Relaxed point defects in HfGeO4 (I41/a)

Each is one defect in a periodic cell, named by the atoms that it adds and removes. Nearby atoms may have rearranged, and its site needn't be the most stable one. Unless it was free, the lattice is the bulk crystal's, which may come from another functional.

One O vacancy (Ge18Hf18O71), relaxed in r2SCAN:
107
Lattice="0 0 10.5204 7.2815 7.2815 -5.2602 -7.2815 7.2815 5.2602" pbc="T T T"
O 4.008 4.949 -2.184
O 5.698 7.206 -2.18
O 4.026 9.804 -2.18
Hf 2.396 6.089 -1.304
Ge 4.833 8.488 -1.326
Hf 2.43 10.926 -1.317
O 3.555 7.651 -0.456
O 1.295 9.346 -0.466
O 1.322 4.454 -0.446
O 3.56 5.23 0.441
O 1.299 6.918 0.432
O 3.544 10.08 0.45
O 1.315 2.05 0.455
O 6.166 6.897 0.46
O 1.298 11.773 0.453
Ge 0.001 1.224 1.311
Hf 2.483 3.615 1.266
Ge 4.852 6.074 1.313
Hf 2.399 8.471 1.296
Ge -0.002 10.928 1.31
Ge 0.155 5.878 1.503
O -0.795 2.568 2.166
O -0.804 7.359 2.17
O 4.019 7.376 2.168
O 0.841 9.632 2.17
O -0.84 12.232 2.175
O 3.181 4.768 3.035
O 1.577 2.586 3.072
O -1.578 4.74 3.116
O -3.257 7.363 3.085
O 1.614 7.387 3.09
O 6.445 7.367 3.09
O -1.584 9.625 3.084
O 3.274 9.636 3.079
O 1.587 12.233 3.087
Ge -2.423 6.063 3.944
Hf -4.846 8.487 3.935
Hf -0.01 8.48 3.923
Hf 4.847 8.502 3.94
Ge -2.421 10.935 3.926
Ge 2.42 10.922 3.943
Hf 0.005 13.356 3.945
Hf -0.055 3.582 4.008
Ge 2.422 6.075 3.963
O 1.073 5.222 4.731
O -1.144 2.027 4.821
O -3.727 5.232 4.809
O -5.979 6.91 4.804
O -1.135 6.902 4.818
O 3.739 6.896 4.801
O -3.715 10.088 4.805
O 1.121 10.081 4.801
O -1.125 11.763 4.803
O 1.113 2.802 5.732
O -1.14 4.459 5.739
O 3.7 4.495 5.693
O 1.142 7.633 5.701
O -3.728 7.661 5.71
O 5.978 7.665 5.724
O -1.117 9.323 5.717
O 3.734 9.333 5.705
O 1.123 12.52 5.716
Hf 0.001 1.201 6.592
Ge -2.454 3.629 6.599
Ge 2.437 3.626 6.585
Hf -4.849 6.073 6.582
Hf -0.009 6.063 6.573
Hf 4.848 6.072 6.579
Ge -2.413 8.476 6.571
Ge 2.427 8.502 6.563
Hf -0.004 10.921 6.573
O -1.587 2.335 7.443
O -3.269 4.947 7.449
O 1.587 4.944 7.418
O -6.437 7.213 7.438
O -1.591 7.177 7.436
O 3.264 7.207 7.439
O -3.265 9.789 7.416
O 1.591 9.804 7.424
O -1.615 12.042 7.439
O -4.015 7.209 8.343
O 0.825 7.204 8.333
O -0.846 9.801 8.346
O 0.831 12.048 8.343
O 0.845 2.339 8.351
O -0.828 4.945 8.358
Ge 0.002 3.641 9.212
Hf -2.41 6.067 9.239
Ge -4.862 8.522 9.18
Ge -0.01 8.494 9.216
Hf -2.439 10.924 9.203
Ge -0.001 13.346 9.213
O -6.163 7.684 10.05
O -1.341 7.689 10.046
O -1.294 2.795 10.066
O -3.567 4.484 10.074
O -3.574 9.359 10.052
O -1.313 12.516 10.065
O -1.297 5.236 11.005
O -3.556 6.914 10.976
O -1.311 10.098 10.973
Hf -2.417 3.674 11.815
Ge -4.85 6.069 11.832
Hf -2.372 8.453 11.841
O -4.009 4.778 12.704
O -5.688 7.369 12.696
O -4 9.612 12.698
